Relaxed crystal structures

PrCdGa (P-62m), relaxed in r2SCAN:
{"group": "P-62m", "cell": {"a": 7.445, "c": 4.517}, "sites": [["Pr", "3f", 0.4201, 0, 0], ["Cd", "3g", 0.7533, 0, 0.5], ["Ga", "1a", 0, 0, 0], ["Ga", "2d", "1/3", "2/3", 0.5]]}

PrIr3Ga2 (P6/mmm), relaxed in r2SCAN:
{"group": "P6/mmm", "cell": {"a": 5.599, "c": 3.867}, "sites": [["Pr", "1a", 0, 0, 0], ["Ga", "2c", "1/3", "2/3", 0], ["Ir", "3g", 0.5, 0, 0.5]]}

PrNi4Ga (Cmmm), relaxed in r2SCAN:
{"group": "Cmmm", "cell": {"a": 5.077, "b": 8.518, "c": 3.998}, "sites": [["Pr", "2a", 0, 0, 0], ["Ni", "4i", 0, 0.3307, 0], ["Ga", "2c", 0.5, 0, 0.5], ["Ni", "4f", 0.25, 0.25, 0.5]]}

PrIr4Ga (P-6m2), relaxed in r2SCAN:
{"group": "P-6m2", "cell": {"a": 5.416, "c": 4.157}, "sites": [["Pr", "1a", 0, 0, 0], ["Ga", "1c", "1/3", "2/3", 0], ["Ir", "1e", "2/3", "1/3", 0], ["Ir", "3k", 0.4989, 0.5011, 0.5]]}

Pr3Ir7Ga2 (R-3m), relaxed in r2SCAN:
{"group": "R-3m", "cell": {"a": 5.529, "c": 24.677}, "sites": [["Pr", "3a", 0, 0, 0], ["Pr", "6c", 0, 0, 0.141], ["Ir", "3b", 0, 0, 0.5], ["Ga", "6c", 0, 0, 0.3354], ["Ir", "18h", 0.5024, 0.4976, 0.081]]}

PrPt4Ga (P-6m2), relaxed in r2SCAN:
{"group": "P-6m2", "cell": {"a": 5.512, "c": 4.21}, "sites": [["Pr", "1a", 0, 0, 0], ["Ga", "1c", "1/3", "2/3", 0], ["Pt", "1e", "2/3", "1/3", 0], ["Pt", "3k", 0.4984, 0.5016, 0.5]]}

PrIr4Ga (P6/mmm), relaxed in r2SCAN:
{"group": "P6/mmm", "cell": {"a": 5.45, "c": 8.195}, "sites": [["Pr", "1a", 0, 0, 0], ["Pr", "1b", 0, 0, 0.5], ["Ga", "2c", "1/3", "2/3", 0], ["Ir", "2d", "1/3", "2/3", 0.5], ["Ir", "6i", 0.5, 0, 0.246]]}

PrIr4Ga (Pmma), relaxed in r2SCAN:
{"group": "Pmma", "cell": {"a": 9.506, "b": 8.033, "c": 5.514}, "sites": [["Pr", "2e", 0.25, 0, 0.2269], ["Pr", "2f", 0.25, 0.5, 0.284], ["Ir", "4g", 0, 0.236, 0], ["Ir", "4h", 0, 0.2839, 0.5], ["Ir", "4i", 0.0722, 0, 0.6964], ["Ir", "4k", 0.25, 0.2429, 0.755], ["Ga", "4j", 0.0903, 0.5, 0.7924]]}

PrRh4Ga (P6/mmm), relaxed in PBEsol:
{"group": "P6/mmm", "cell": {"a": 5.37, "c": 8.11}, "sites": [["Pr", "1a", 0, 0, 0], ["Pr", "1b", 0, 0, 0.5], ["Ga", "2c", "1/3", "2/3", 0], ["Rh", "2d", "1/3", "2/3", 0.5], ["Rh", "6i", 0.5, 0, 0.244]]}

PrGaSi (P-6m2), relaxed in r2SCAN:
{"group": "P-6m2", "cell": {"a": 4.154, "c": 4.33}, "sites": [["Pr", "1a", 0, 0, 0], ["Ga", "1d", "1/3", "2/3", 0.5], ["Si", "1f", "2/3", "1/3", 0.5]]}
